Relaxed structures from a DFT study of interstitial H near the interface of amorphous SiO2 on amorphous InGaZnO4 (model 2)

They can include metastable forms and reference structures, such as a clean host or a free molecule. Learned potentials proposed many of the starting structures, and made any amorphous part.

A periodic cell (Ga20HIn20O150Si35Zn20, charge +1), relaxed in r2SCAN:
246
Lattice="11 0 0 0 11 0 0 0 26.7144" pbc="T T T"
In 8.363 5.678 0.012
In 10.97 9.064 0.086
Zn 8.986 1.18 0.25
O 3.588 9.092 0.156
O 6.839 1.391 0.331
Zn 10.765 3.507 0.609
O 7.238 3.877 0.551
O 6.695 6.795 0.711
Zn 5.707 10.899 0.686
O 6.788 9.374 0.861
O 9.712 10.589 1.019
Ga 2.521 10.547 1.123
Zn 2.657 7.593 1.23
O 9.744 7.902 1.369
Zn 2.385 2.558 1.725
O 3.941 6.26 1.668
O 4.213 0.088 1.792
O 9.515 2.423 1.769
O 1.449 9.189 1.815
O 1.032 4.068 2.026
O 9.064 5.382 2.063
O 1.622 0.875 2.177
Zn 10.695 6.596 2.349
In 8.457 9.278 2.284
Zn 10.56 0.764 2.445
H 6.4 1.529 2.557
In 7.971 3.532 2.595
In 5.707 6.646 2.569
O 3.587 3.356 2.937
O 1.478 6.845 2.937
In 2.83 5.26 3.169
O 6.588 2.005 3.384
O 7.426 7.66 3.441
Ga 4.547 10.263 3.45
O 6.755 5.067 3.637
Ga 1.612 8.598 3.643
O 8.908 10.851 3.582
O 3.523 8.76 3.695
O 6.351 10.218 3.725
In 0.088 3.652 3.828
Ga 8.479 6.045 3.827
O 0.145 1.67 4.229
Zn 4.674 2.398 4.156
Zn 1.897 0.842 4.29
O 9.153 4.095 4.392
O 4.431 6.262 4.397
O 10.052 6.775 4.423
O 3.852 0.615 4.506
Ga 7.375 0.554 4.599
O 0.911 10.037 4.614
Zn 10.108 0.158 5.148
O 1.543 4.682 5.08
Zn 6.847 8.648 5.117
Ga 5.713 5.165 5.334
Ga 3.698 7.716 5.444
O 1.776 7.798 5.539
O 4.536 3.677 5.642
O 8.646 1.395 5.691
O 5.013 9.016 5.949
In 0.206 6.375 6.145
O 6.626 6.75 6.109
O 8.223 9.625 6.089
O 6.178 0.988 6.196
O 2.327 1.844 6.248
Ga 2.72 3.667 6.177
In 9.046 3.306 6.443
O 7.027 4.24 6.386
In 4.321 0.047 6.529
Ga 1.073 9.502 6.463
O 10.976 0.001 6.923
O 3.966 6.665 7.008
O 9.521 5.347 7.091
Zn 6.151 2.723 7.28
Ga 7.718 5.823 7.312
O 2.677 9.9 7.26
Zn 7.9 0.464 7.368
Ga 0.88 1.511 7.417
O 10.902 3.066 7.435
O 10.828 8.348 7.414
Zn 5.542 7.751 7.499
Ga 9.003 8.875 7.558
O 2.755 4.147 7.936
O 8.028 2.325 8.146
O 1.042 6.127 8.178
O 8.168 7.432 8.338
Ga 2.953 6.006 8.373
O 4.429 0.635 8.572
Zn 0.119 4.478 8.774
O 8.363 10.153 8.784
Zn 3.338 2.522 8.867
O 5.379 3.086 8.997
O 7.183 5.255 9.047
O 5.396 8.769 9.038
O 1.675 1.437 9.075
Ga 0.635 7.842 9.216
In 3.513 9.737 9.181
O 2.555 7.757 9.526
Ga 8.597 2.72 9.837
O 4.174 5.791 9.795
Ga 8.704 6.184 9.802
Ga 5.648 4.668 9.912
O 0.493 9.598 10.013
Zn 9.809 10.578 10.046
O 9.961 1.516 10.135
O 9.481 4.4 10.16
O 10.302 7.096 10.219
In 6.998 8.941 10.315
In 5.268 1.36 10.432
Ga 0.694 1.982 10.509
O 3.668 2.642 10.843
O 1.026 3.826 10.773
O 7.343 2.153 11.102
Ga 3.697 7.09 11.131
O 3.47 10.611 11.058
O 7.862 7.118 11.17
O 6.071 10.633 11.3
O 8.702 9.736 11.522
Ga 2.719 3.925 11.645
O 5.902 4.744 11.738
In 1.548 10.115 11.738
Zn 10.552 4.664 11.921
O 5.301 7.883 11.855
O 0.897 1.106 12.092
O 2.981 5.687 12.224
In 9.642 7.945 12.247
O 2.697 8.27 12.261
In 7.593 0.385 12.465
Zn 6.918 3.394 12.671
O 10.776 6.303 12.827
In 6.677 6.413 12.773
In 4.377 9.654 12.758
Zn 1.46 7.044 13.164
O 0.295 9.062 13.287
O 2.551 3.424 13.408
O 6.162 1.849 13.48
O 8.073 4.74 13.524
O 10.328 3.466 13.598
O 8.986 0.721 13.837
O 8.156 7.576 13.825
O 2.435 10.484 13.791
In 0.93 2.095 13.894
O 5.622 10.482 14.166
In 3.448 5.063 14.263
O 5.261 6.212 14.397
Si 1.129 9.848 14.478
Si 9.164 4.1 14.573
Si 5.604 0.995 14.753
O 0.163 0.067 14.988
O 2.157 6.498 15.065
Si 9.519 10.98 15.137
O 4.14 1.518 15.223
O 8.96 9.491 15.325
O 8.291 3.024 15.419
Si 8.157 8.102 15.356
O 4.013 8.231 15.604
O 1.631 2.468 15.732
O 9.844 5.015 15.747
Si 5.285 7.228 15.7
O 1.422 8.906 15.748
O 6.588 8.139 15.788
O 6.591 1.151 16.041
Si 2.509 7.757 16.047
Si 3.155 2.395 16.14
O 3.87 3.967 16.149
O 9.185 0.785 16.487
Si 7.981 1.856 16.487
O 8.854 7.231 16.505
O 5.075 6.211 16.944
Si 9.389 5.831 17.08
Si 4.645 4.73 17.42
O 2.536 7.496 17.625
O 3.164 1.92 17.67
O 5.918 3.88 17.841
O 8.231 5.062 17.909
O 7.976 2.416 17.999
O 10.552 6.162 18.156
O 0.739 0.758 18.416
Si 7.394 3.822 18.512
O 3.633 4.804 18.65
Si 2.015 1.742 18.789
Si 2.572 7.89 19.196
O 1.396 3.161 19.253
O 9.857 9.754 19.272
O 2.981 9.428 19.459
Si 10.845 0.031 19.573
Si 10.848 6.523 19.716
O 1.131 7.495 19.788
O 2.885 1.052 19.975
O 3.656 7.017 19.999
O 7.348 3.838 20.121
Si 3.787 5.425 20.148
O 9.916 1.11 20.373
O 9.686 7.402 20.447
O 0.103 5.114 20.499
Si 2.547 10.574 20.53
Si 1.246 3.967 20.648
Si 9.288 8.965 20.618
O 0.95 10.483 20.639
O 5.233 5.19 20.753
O 2.633 4.725 21.027
O 7.696 9.024 20.983
Si 6.503 4.437 21.368
Si 9.398 0.564 21.819
O 0.983 2.838 21.779
O 7.777 0.511 21.947
O 9.818 9.949 21.861
O 3.175 10.439 21.988
O 7.379 5.5 22.18
Si 7.239 9.982 22.24
O 5.944 3.262 22.325
O 5.645 9.872 22.315
O 10.046 1.498 22.964
Si 4.394 10.606 23.006
Si 0.471 2.249 23.181
O 4.834 1.117 23.344
O 9.62 4.924 23.387
O 8.877 7.356 23.375
Si 8.275 5.843 23.474
Si 5.312 2.618 23.64
O 7.81 9.656 23.736
O 1.389 1.202 24.037
O 3.972 3.383 24.207
O 0.512 3.475 24.227
O 0.905 6.026 24.288
Si 8.88 8.619 24.387
O 3.933 9.935 24.398
Si 10.78 4.874 24.484
O 6.429 2.691 24.833
O 3.177 7.379 24.812
O 7.521 5.562 24.851
O 10.283 9.192 24.869
Si 2.02 6.399 25.399
O 5.582 8.252 25.43
Si 4.01 8.657 25.369
Si 1.196 1.272 25.657
Si 3.439 3.549 25.721
O 8.182 8.058 25.784
O 2.719 4.981 25.914
O 10.227 4.882 26.037
O 10.774 1.833 26.2
O 2.365 2.374 26.258
O 1.524 10.815 26.28
Si 6.299 2.845 26.442
Si 6.746 8.133 26.513
O 1.281 7.178 26.61
O 4.715 3.218 26.711

A periodic cell (Ga20HIn20O150Si35Zn20, charge -1), relaxed in r2SCAN:
246
Lattice="11 0 0 0 11 0 0 0 26.7144" pbc="T T T"
In 8.402 5.721 0.06
In 10.959 9.044 0.066
O 3.562 9.067 0.129
Zn 8.983 1.157 0.231
O 6.844 1.397 0.267
O 7.244 3.895 0.529
Zn 10.762 3.483 0.618
O 6.693 6.813 0.694
Zn 5.709 10.93 0.686
O 6.775 9.393 0.837
O 9.707 10.558 0.992
Ga 2.503 10.533 1.105
Zn 2.635 7.573 1.235
O 9.706 7.836 1.29
O 9.489 2.394 1.731
O 3.932 6.25 1.655
O 4.197 0.076 1.764
Zn 2.371 2.544 1.771
O 1.425 9.176 1.79
O 1.03 4.04 2.016
O 1.598 0.857 2.145
O 9.064 5.361 2.079
In 8.455 9.252 2.273
Zn 10.535 0.76 2.449
Zn 10.668 6.606 2.386
H 6.391 1.502 2.557
In 7.965 3.519 2.591
In 5.693 6.657 2.568
O 3.635 3.361 2.894
O 1.47 6.844 2.926
In 2.835 5.251 3.177
O 6.591 1.987 3.376
O 7.427 7.655 3.431
Ga 4.541 10.256 3.434
O 6.734 5.06 3.631
Ga 1.608 8.597 3.639
O 8.916 10.836 3.564
O 3.517 8.754 3.668
O 6.348 10.211 3.703
In 0.098 3.677 3.862
Ga 8.461 6.026 3.854
Zn 4.682 2.399 4.143
O 0.145 1.673 4.216
Zn 1.888 0.834 4.285
O 9.13 4.098 4.397
O 4.424 6.26 4.408
O 10.033 6.793 4.426
O 3.841 0.616 4.479
Ga 7.374 0.539 4.589
O 0.902 10.038 4.609
Zn 10.113 0.159 5.146
O 1.586 4.689 5.089
Zn 6.839 8.64 5.109
Ga 5.718 5.162 5.334
Ga 3.696 7.712 5.449
O 1.781 7.809 5.532
O 8.642 1.38 5.682
O 4.561 3.653 5.652
O 5.003 9.019 5.942
In 0.222 6.364 6.132
O 6.634 6.751 6.119
O 8.211 9.622 6.09
O 6.172 0.978 6.193
Ga 2.743 3.651 6.183
O 2.345 1.822 6.268
In 9.04 3.293 6.434
O 7.03 4.246 6.407
In 4.294 0.066 6.518
Ga 1.071 9.496 6.464
O 10.973 10.996 6.931
O 3.965 6.675 7.03
O 9.53 5.336 7.152
Zn 6.13 2.721 7.274
Ga 7.714 5.82 7.336
O 2.669 9.899 7.268
Zn 7.873 0.456 7.357
Ga 0.888 1.5 7.429
O 10.896 3.045 7.435
O 10.832 8.342 7.426
Zn 5.541 7.767 7.499
Ga 9.01 8.872 7.547
O 2.778 4.131 7.944
O 8.027 2.317 8.147
O 1.058 6.133 8.201
Ga 2.961 5.98 8.384
O 8.169 7.444 8.363
O 4.425 0.637 8.578
Zn 0.025 4.524 8.698
O 8.376 10.157 8.783
Zn 3.344 2.511 8.881
O 5.397 3.076 9.019
O 1.668 1.434 9.099
O 7.18 5.266 9.082
O 5.403 8.771 9.054
Ga 0.651 7.838 9.224
In 3.515 9.738 9.182
O 2.574 7.759 9.564
Ga 8.6 2.733 9.827
O 4.165 5.769 9.824
Ga 8.71 6.197 9.816
Ga 5.646 4.658 9.934
O 0.526 9.598 10.022
Zn 9.853 10.583 10.004
O 9.952 1.523 10.17
O 9.486 4.41 10.173
O 10.318 7.101 10.246
In 7.041 8.96 10.283
In 5.265 1.337 10.441
Ga 0.687 2.005 10.522
O 1.033 3.826 10.842
O 3.678 2.645 10.864
O 7.359 2.176 11.116
Ga 3.692 7.106 11.132
O 3.501 10.628 11.071
O 7.879 7.137 11.192
O 6.111 10.624 11.338
O 8.757 9.756 11.516
Ga 2.735 3.936 11.657
In 1.573 10.132 11.749
O 5.889 4.749 11.774
Zn 10.571 4.691 11.919
O 5.298 7.867 11.877
O 0.892 1.11 12.106
O 2.969 5.709 12.241
In 9.661 7.96 12.25
O 2.71 8.294 12.294
In 7.687 0.426 12.408
Zn 6.907 3.395 12.684
In 4.426 9.667 12.743
In 6.684 6.428 12.776
O 10.774 6.311 12.871
Zn 1.463 7.064 13.162
O 0.307 9.074 13.324
O 2.599 3.435 13.436
O 6.213 1.817 13.499
O 10.336 3.465 13.618
O 8.066 4.739 13.562
O 8.163 7.594 13.848
O 2.438 10.526 13.816
O 8.985 0.724 13.887
In 0.963 2.113 13.889
O 5.582 10.458 14.24
In 3.477 5.101 14.251
O 5.289 6.238 14.437
Si 1.145 9.871 14.499
Si 9.172 4.095 14.585
Si 5.625 0.981 14.765
O 0.175 0.076 15.035
O 2.175 6.514 15.088
O 4.174 1.559 15.228
Si 9.536 10.983 15.173
Si 8.172 8.112 15.376
O 8.986 9.492 15.379
O 8.306 3.03 15.458
O 1.646 2.482 15.743
Si 5.308 7.249 15.734
O 4.034 8.245 15.663
O 9.862 5.01 15.762
O 6.611 8.159 15.839
O 1.45 8.932 15.777
O 6.6 1.146 16.071
Si 3.176 2.425 16.129
Si 2.522 7.771 16.064
O 3.886 3.998 16.161
O 9.194 0.784 16.529
Si 7.988 1.852 16.508
O 8.865 7.228 16.524
O 5.108 6.231 16.986
Si 9.406 5.828 17.084
Si 4.658 4.749 17.43
O 2.53 7.492 17.646
O 3.187 1.943 17.664
O 5.925 3.893 17.867
O 8.254 5.061 17.929
O 7.974 2.414 18.024
O 10.575 6.16 18.157
O 0.756 0.767 18.392
Si 7.405 3.828 18.524
O 3.638 4.818 18.657
Si 2.028 1.758 18.765
O 1.4 3.172 19.236
Si 2.573 7.895 19.208
O 9.873 9.754 19.24
Si 10.854 0.039 19.541
O 2.988 9.434 19.465
Si 10.855 6.527 19.716
O 1.132 7.508 19.809
O 2.891 1.065 19.957
O 3.65 7.024 20.024
O 7.364 3.855 20.135
Si 3.789 5.43 20.155
O 9.914 1.116 20.329
O 9.682 7.407 20.427
O 0.112 5.118 20.5
Si 2.551 10.592 20.521
Si 1.25 3.964 20.641
Si 9.29 8.972 20.586
O 0.953 10.5 20.617
O 5.239 5.202 20.753
O 7.695 9.036 20.935
O 2.638 4.718 21.028
Si 6.5 4.436 21.377
Si 9.389 0.576 21.776
O 0.982 2.82 21.751
O 9.815 9.963 21.82
O 7.767 0.521 21.881
O 3.173 10.469 21.978
O 7.354 5.49 22.216
Si 7.233 9.994 22.195
O 5.92 3.238 22.288
O 5.639 9.878 22.268
O 10.028 1.509 22.922
Si 4.399 10.603 22.998
Si 0.462 2.242 23.16
O 8.849 7.377 23.343
O 4.861 1.102 23.355
O 9.62 4.946 23.374
Si 8.274 5.858 23.493
Si 5.314 2.618 23.631
O 7.815 9.687 23.684
O 1.372 1.187 24.003
O 3.965 3.374 24.174
O 0.504 3.476 24.186
O 0.907 6.016 24.26
Si 8.868 8.64 24.361
O 3.927 9.91 24.366
Si 10.777 4.871 24.477
O 6.446 2.735 24.796
O 3.178 7.363 24.769
O 10.283 9.191 24.828
O 7.555 5.593 24.884
Si 2.023 6.389 25.374
O 5.572 8.244 25.403
Si 3.999 8.638 25.354
Si 1.195 1.259 25.635
Si 3.435 3.534 25.699
O 8.157 8.113 25.747
O 2.72 4.969 25.876
O 10.236 4.867 26.024
O 10.771 1.823 26.157
O 2.369 2.356 26.206
O 1.526 10.799 26.242
Si 6.315 2.867 26.416
Si 6.732 8.148 26.499
O 1.285 7.173 26.573
O 4.724 3.216 26.668

A periodic cell (Ga20HIn20O150Si35Zn20, charge +1), relaxed in r2SCAN:
246
Lattice="11 0 0 0 11 0 0 0 26.7144" pbc="T T T"
In 10.914 8.986 0.12
O 3.79 9.116 0.062
Zn 9.563 1.169 0.179
O 7.326 3.65 0.508
O 6.046 1.406 0.639
Zn 5.225 10.489 0.575
Zn 10.778 3.674 0.677
O 6.686 6.736 0.673
O 6.735 9.348 0.757
O 9.732 10.548 1.006
Zn 2.704 7.731 1.205
Ga 2.306 10.758 1.306
O 9.709 7.914 1.452
H 6.134 1.53 1.627
O 9.583 2.429 1.734
Zn 2.361 2.68 1.737
O 3.92 6.36 1.67
O 1.435 9.239 1.805
O 4.017 0.047 1.913
O 9.028 5.313 2.022
O 1.015 4.18 2.094
O 1.445 1.078 2.27
In 8.355 9.303 2.254
Zn 10.651 6.581 2.404
In 7.945 3.419 2.632
In 5.703 6.658 2.563
Zn 10.432 0.815 2.656
O 3.595 3.441 2.911
O 1.452 6.904 2.908
In 2.817 5.339 3.182
O 6.542 2.006 3.299
O 7.413 7.657 3.422
Ga 4.501 10.284 3.541
O 8.858 10.877 3.532
O 6.73 5.069 3.618
Ga 1.574 8.611 3.67
O 6.317 10.195 3.744
Ga 8.445 6.002 3.797
O 3.47 8.778 3.756
In 0.095 3.659 3.894
Zn 4.752 2.431 4.044
Zn 1.83 0.898 4.425
O 0.06 1.701 4.418
O 9.126 4.063 4.376
O 4.42 6.287 4.402
O 10.033 6.694 4.412
O 3.804 0.673 4.541
Ga 7.269 0.697 4.457
O 0.848 10.047 4.624
O 1.553 4.701 5.102
Zn 6.861 8.684 5.119
Zn 9.943 0.002 5.245
Ga 5.703 5.166 5.318
Ga 3.68 7.738 5.465
O 4.534 3.67 5.608
O 1.738 7.797 5.553
O 8.562 1.366 5.66
O 5.012 9.036 5.963
O 8.356 9.562 6.036
O 6.619 6.755 6.105
O 6.137 0.986 6.214
Ga 2.744 3.667 6.177
In 0.189 6.364 6.165
O 2.306 1.851 6.3
In 9.019 3.268 6.424
O 7.014 4.241 6.378
In 4.281 0.08 6.547
Ga 1.051 9.494 6.483
O 3.943 6.681 7.017
O 10.951 10.98 6.962
O 9.507 5.329 7.087
Zn 7.816 0.445 7.331
Zn 6.117 2.731 7.263
Ga 7.706 5.813 7.306
O 2.663 9.888 7.262
Ga 0.835 1.509 7.436
O 10.826 8.325 7.442
O 10.857 3.057 7.454
Zn 5.537 7.75 7.493
Ga 9.004 8.852 7.579
O 2.772 4.143 7.937
O 8.005 2.308 8.134
O 1.031 6.104 8.196
O 8.154 7.418 8.348
Ga 2.943 5.996 8.381
O 4.396 0.627 8.596
Zn 0.07 4.477 8.777
O 8.321 10.15 8.755
Zn 3.31 2.51 8.879
O 5.367 3.077 8.996
O 7.169 5.241 9.043
O 5.379 8.752 9.043
O 1.643 1.434 9.091
Ga 0.624 7.822 9.233
In 3.5 9.723 9.187
O 2.54 7.747 9.538
Ga 8.577 2.704 9.82
O 4.169 5.789 9.801
Ga 8.681 6.168 9.807
Ga 5.635 4.657 9.914
O 0.462 9.579 10.026
Zn 9.782 10.567 10.016
O 9.936 1.501 10.146
O 9.459 4.383 10.167
O 10.286 7.072 10.226
In 6.973 8.928 10.323
In 5.263 1.358 10.432
Ga 0.665 1.97 10.529
O 3.66 2.636 10.849
O 1.006 3.811 10.796
O 7.33 2.143 11.097
Ga 3.687 7.08 11.139
O 3.448 10.59 11.068
O 7.847 7.106 11.174
O 6.055 10.627 11.303
O 8.687 9.723 11.504
Ga 2.701 3.907 11.654
O 5.902 4.733 11.74
In 1.528 10.102 11.742
Zn 10.533 4.648 11.933
O 5.29 7.875 11.864
O 0.88 1.093 12.11
O 2.973 5.67 12.228
In 9.632 7.936 12.242
O 2.681 8.252 12.271
In 7.591 0.375 12.454
Zn 6.923 3.386 12.668
O 10.757 6.289 12.835
In 6.671 6.402 12.777
In 4.36 9.646 12.768
Zn 1.449 7.016 13.158
O 0.278 9.054 13.29
O 2.549 3.406 13.42
O 6.185 1.838 13.487
O 8.072 4.722 13.545
O 10.325 3.442 13.613
O 8.149 7.569 13.825
O 2.425 10.467 13.802
O 8.967 0.678 13.853
In 0.934 2.078 13.916
O 5.62 10.471 14.165
In 3.453 5.046 14.262
O 5.26 6.199 14.401
Si 1.119 9.829 14.484
Si 9.167 4.082 14.59
Si 5.617 0.982 14.752
O 0.159 0.051 15.002
O 2.148 6.47 15.058
O 4.151 1.514 15.206
Si 9.515 10.948 15.152
Si 8.143 8.083 15.36
O 8.982 9.451 15.358
O 8.305 3.011 15.454
O 3.997 8.217 15.588
Si 5.278 7.227 15.693
O 1.406 8.877 15.749
O 1.65 2.455 15.752
O 9.861 5.004 15.753
O 6.569 8.154 15.773
Si 2.498 7.73 16.034
O 6.591 1.136 16.051
Si 3.179 2.385 16.14
O 3.895 3.958 16.153
O 9.182 0.754 16.501
Si 7.984 1.831 16.506
O 8.785 7.179 16.515
O 5.079 6.216 16.946
Si 9.412 5.818 17.087
Si 4.686 4.723 17.412
O 2.544 7.45 17.61
O 3.216 1.892 17.666
O 5.986 3.9 17.802
O 7.981 2.371 18.027
O 8.33 5.011 17.98
O 10.593 6.226 18.12
O 0.774 0.762 18.404
Si 7.431 3.794 18.531
O 3.705 4.757 18.669
Si 2.062 1.73 18.779
O 1.453 3.163 19.215
Si 2.629 7.855 19.173
O 9.87 9.784 19.268
O 3.033 9.4 19.407
Si 10.889 0.034 19.562
Si 10.885 6.532 19.693
O 1.208 7.447 19.807
O 2.912 1.023 19.974
O 3.748 7 19.956
O 7.33 3.805 20.139
Si 3.818 5.408 20.155
O 10.014 1.119 20.414
O 0.083 5.092 20.439
O 9.745 7.426 20.44
Si 2.586 10.527 20.491
Si 1.256 3.979 20.597
Si 9.345 8.984 20.622
O 0.992 10.421 20.59
O 5.202 5.099 20.862
O 2.604 4.782 21.001
O 7.757 9.063 20.988
Si 6.544 4.429 21.409
O 1.027 2.838 21.721
Si 9.521 0.566 21.865
O 9.895 9.94 21.881
O 7.903 0.546 22.011
O 3.197 10.335 21.954
O 7.418 5.569 22.118
O 5.718 10.011 22.236
Si 7.312 10.028 22.239
O 6.143 3.293 22.486
Si 4.425 10.662 22.922
O 10.201 1.477 23.018
O 4.681 1.231 23.157
Si 0.59 2.313 23.165
O 9.605 4.888 23.369
O 8.926 7.336 23.396
Si 8.281 5.838 23.451
Si 5.295 2.62 23.658
O 7.821 9.627 23.738
O 1.591 1.338 24.021
O 0.632 3.602 24.138
O 4.024 3.522 24.175
O 0.804 6.183 24.245
Si 10.788 4.928 24.443
Si 8.905 8.607 24.395
O 4.118 10.007 24.363
O 3.124 7.524 24.661
O 7.491 5.508 24.803
O 10.289 9.225 24.888
O 6.256 2.395 24.976
Si 1.969 6.572 25.292
O 5.64 8.109 25.299
Si 4.111 8.664 25.251
Si 1.437 1.426 25.637
Si 3.48 3.8 25.669
O 2.658 5.165 25.8
O 8.226 8.01 25.786
O 10.235 4.921 25.999
O 0.023 2.053 26.134
O 2.546 2.54 26.268
O 1.705 10.988 26.3
Si 6.115 2.859 26.519
Si 6.759 8.06 26.452
O 1.323 7.335 26.559
O 4.751 3.727 26.679
In 8.296 5.54 26.699

A periodic cell (Ga20HIn20O150Si35Zn20, charge +1), relaxed in r2SCAN:
246
Lattice="11 0 0 0 11 0 0 0 26.7144" pbc="T T T"
In 8.418 5.755 0.042
O 7.026 1.391 0.077
In 0.024 9.013 0.073
Zn 9.053 1.112 0.196
O 3.564 9.028 0.161
O 7.307 3.896 0.466
Zn 10.739 3.491 0.591
O 6.721 6.862 0.717
O 6.848 9.443 0.923
Zn 5.946 0.131 0.963
O 9.773 10.532 1.034
Ga 2.598 10.494 1.103
Zn 2.686 7.539 1.232
O 9.76 7.798 1.31
Zn 2.36 2.545 1.709
O 3.956 6.181 1.664
O 4.285 0.018 1.808
O 9.551 2.36 1.766
O 1.47 9.164 1.809
O 1.029 4.069 2.001
O 9.09 5.29 2.065
O 1.696 0.824 2.166
H 5.619 2.531 2.207
Zn 10.731 6.536 2.34
In 8.528 9.207 2.293
Zn 10.642 0.718 2.403
In 7.935 3.41 2.529
In 5.723 6.587 2.544
O 6.222 2.175 2.883
O 1.508 6.826 2.939
O 3.526 3.284 3.002
In 2.832 5.216 3.173
O 7.465 7.571 3.423
Ga 4.607 10.23 3.47
O 6.752 5.013 3.622
Ga 1.66 8.591 3.625
O 3.569 8.72 3.694
O 9.022 10.706 3.66
In 0.064 3.656 3.787
Ga 8.49 5.928 3.797
O 6.407 10.146 3.769
O 0.22 1.676 4.172
Zn 4.709 2.332 4.199
Zn 1.981 0.848 4.269
O 9.114 3.979 4.369
O 4.432 6.206 4.401
O 10.07 6.65 4.396
O 3.911 0.556 4.561
O 1.002 10.037 4.618
Ga 7.566 0.076 4.912
Zn 10.278 0.222 5.121
O 1.53 4.657 5.084
Zn 6.77 8.425 5.08
Ga 5.724 5.096 5.309
Ga 3.695 7.659 5.443
O 1.778 7.77 5.535
O 4.553 3.617 5.681
O 8.723 1.266 5.802
O 5.015 8.938 5.964
O 8.094 9.517 6.037
In 0.219 6.342 6.132
O 6.59 6.667 6.129
O 2.326 1.823 6.245
Ga 2.713 3.639 6.171
O 6.248 0.896 6.287
In 9.052 3.253 6.421
O 7.047 4.185 6.37
Ga 1.11 9.47 6.457
In 4.38 10.965 6.565
O 0.022 10.964 6.933
O 3.941 6.631 7.022
O 9.532 5.301 7.082
Zn 6.117 2.708 7.268
Ga 7.726 5.769 7.306
O 2.704 9.856 7.28
Ga 0.903 1.485 7.43
O 10.894 3.022 7.442
O 10.809 8.335 7.38
Zn 5.517 7.69 7.535
Ga 8.985 8.871 7.513
Zn 7.925 0.562 7.554
O 2.732 4.125 7.935
O 8.023 2.401 8.187
O 1.026 6.122 8.184
O 8.172 7.412 8.288
Ga 2.932 5.976 8.385
O 4.421 0.623 8.593
Zn 0.075 4.473 8.735
O 8.389 10.135 8.761
Zn 3.334 2.51 8.869
O 5.371 3.077 8.997
O 7.17 5.261 9.049
O 5.396 8.77 9.038
O 1.678 1.419 9.096
Ga 0.625 7.842 9.206
In 3.501 9.726 9.208
O 2.543 7.745 9.543
O 4.164 5.781 9.801
Ga 8.691 6.207 9.788
Ga 8.602 2.753 9.878
Ga 5.639 4.657 9.915
O 0.504 9.6 10.005
Zn 9.819 10.57 10.049
O 9.949 1.517 10.139
O 9.482 4.427 10.165
O 10.281 7.124 10.212
In 5.252 1.358 10.45
In 6.964 8.937 10.35
Ga 0.685 1.984 10.514
O 3.666 2.649 10.847
O 1.021 3.822 10.784
O 7.339 2.165 11.118
Ga 3.685 7.088 11.136
O 3.474 10.61 11.08
O 7.85 7.125 11.164
O 6.072 10.643 11.315
O 8.694 9.744 11.513
Ga 2.711 3.926 11.65
O 5.897 4.745 11.74
In 1.545 10.119 11.743
Zn 10.56 4.678 11.919
O 5.295 7.889 11.856
O 0.888 1.107 12.098
O 2.973 5.689 12.23
In 9.638 7.955 12.241
O 2.694 8.271 12.274
In 7.598 0.4 12.469
Zn 6.905 3.401 12.688
O 10.772 6.317 12.822
In 6.677 6.413 12.773
In 4.363 9.65 12.79
Zn 1.457 7.046 13.173
O 0.288 9.075 13.286
O 2.554 3.423 13.414
O 6.157 1.849 13.486
O 8.073 4.752 13.518
O 10.329 3.479 13.592
O 9.004 0.744 13.826
O 8.153 7.589 13.815
O 2.433 10.489 13.798
In 0.926 2.103 13.897
O 5.619 10.484 14.182
In 3.449 5.064 14.266
O 5.264 6.213 14.394
Si 1.125 9.854 14.482
Si 9.165 4.112 14.567
Si 5.601 1 14.763
O 0.164 0.073 14.997
O 2.157 6.499 15.065
Si 9.519 10.998 15.133
O 4.138 1.525 15.229
Si 8.161 8.117 15.347
O 8.94 9.517 15.306
O 8.287 3.035 15.405
O 4.016 8.234 15.586
O 1.627 2.473 15.735
O 9.846 5.027 15.739
Si 5.288 7.23 15.695
O 1.42 8.905 15.744
O 6.595 8.135 15.79
O 6.592 1.165 16.047
Si 2.513 7.762 16.041
Si 3.151 2.405 16.143
O 3.865 3.978 16.151
O 9.185 0.803 16.482
Si 7.982 1.875 16.485
O 8.889 7.26 16.486
O 5.075 6.217 16.94
Si 9.392 5.849 17.068
Si 4.639 4.74 17.424
O 2.552 7.505 17.617
O 3.167 1.94 17.675
O 5.908 3.883 17.845
O 8.202 5.098 17.867
O 7.988 2.448 17.989
O 10.545 6.152 18.16
O 0.751 0.774 18.42
Si 7.394 3.853 18.497
O 3.63 4.831 18.652
Si 2.024 1.761 18.799
Si 2.569 7.915 19.186
O 1.408 3.178 19.269
O 9.872 9.766 19.27
O 2.985 9.453 19.436
Si 10.861 0.042 19.577
Si 10.853 6.536 19.714
O 1.119 7.532 19.759
O 2.9 1.071 19.98
O 3.637 7.043 20.009
O 7.376 3.886 20.104
Si 3.8 5.454 20.149
O 9.932 1.123 20.373
O 9.686 7.409 20.442
O 0.14 5.142 20.509
Si 2.565 10.589 20.525
Si 9.298 8.975 20.615
O 0.968 10.498 20.641
Si 1.273 3.986 20.666
O 5.271 5.264 20.715
O 2.671 4.729 21.04
O 7.708 9.038 20.983
Si 6.502 4.456 21.346
Si 9.411 0.572 21.816
O 1 2.861 21.798
O 7.788 0.525 21.932
O 9.834 9.959 21.853
O 3.208 10.439 21.971
O 5.862 3.245 22.204
O 7.374 5.46 22.231
Si 7.258 9.996 22.244
O 5.668 9.852 22.342
O 10.069 1.491 22.968
Si 4.408 10.589 23.016
Si 0.49 2.246 23.191
O 4.867 1.096 23.354
O 9.656 4.968 23.393
O 8.861 7.384 23.37
Si 8.293 5.859 23.496
Si 5.318 2.619 23.567
O 7.858 9.703 23.735
O 1.425 1.202 24.033
O 3.983 3.36 24.177
O 0.499 3.455 24.252
O 0.983 5.984 24.281
Si 8.901 8.643 24.388
O 3.9 9.911 24.386
Si 10.812 4.88 24.492
O 6.496 2.796 24.684
O 3.258 7.332 24.822
O 7.568 5.606 24.889
O 10.328 9.172 24.86
Si 2.094 6.354 25.398
Si 4.033 8.652 25.377
O 5.621 8.338 25.455
Si 1.254 1.246 25.657
Si 3.509 3.506 25.711
O 8.2 8.132 25.798
O 2.796 4.94 25.925
O 10.261 4.902 26.044
O 10.833 1.799 26.213
O 2.426 2.346 26.263
Si 6.43 2.863 26.298
O 1.577 10.789 26.272
Si 6.774 8.226 26.548
O 4.826 3.138 26.65
O 1.328 7.128 26.597
